Relaxed structures: Y4Sb2Te3

In Y4Sb2Te3, every Te atom was replaced by S or Se. Each began in the structure of Y4Sb2Te3, and the atoms and the lattice relaxed within its symmetry.

Y4Sb2Te3 (P-43m), unstable to distortion according to a learned potential, relaxed in PBEsol (VASP):
{"group": "P-43m", "cell": {"a": 7.02}, "sites": [["Sb", "1a", 0, 0, 0], ["Sb", "1b", 0.5, 0.5, 0.5], ["Te", "3d", 0, 0, 0.5], ["Y", "4e", 0.2458, 0.2458, 0.2458]]}

Y4Sb2Se3 (P-43m), unstable to distortion according to a learned potential, relaxed in PBEsol (VASP):
{"group": "P-43m", "cell": {"a": 6.789}, "sites": [["Sb", "1a", 0, 0, 0], ["Sb", "1b", 0.5, 0.5, 0.5], ["Se", "3d", 0, 0, 0.5], ["Y", "4e", 0.2384, 0.2384, 0.2384]]}

Y4Sb2Se3 (P-43m), held on the lattice of Y4Sb2Te3, relaxed in r2SCAN (our DFT code):
{"group": "P-43m", "cell": {"a": 7.18}, "sites": [["Sb", "1a", 0, 0, 0], ["Sb", "1b", 0.5, 0.5, 0.5], ["Se", "3d", 0, 0, 0.5], ["Y", "4e", 0.2298, 0.2298, 0.2298]]}
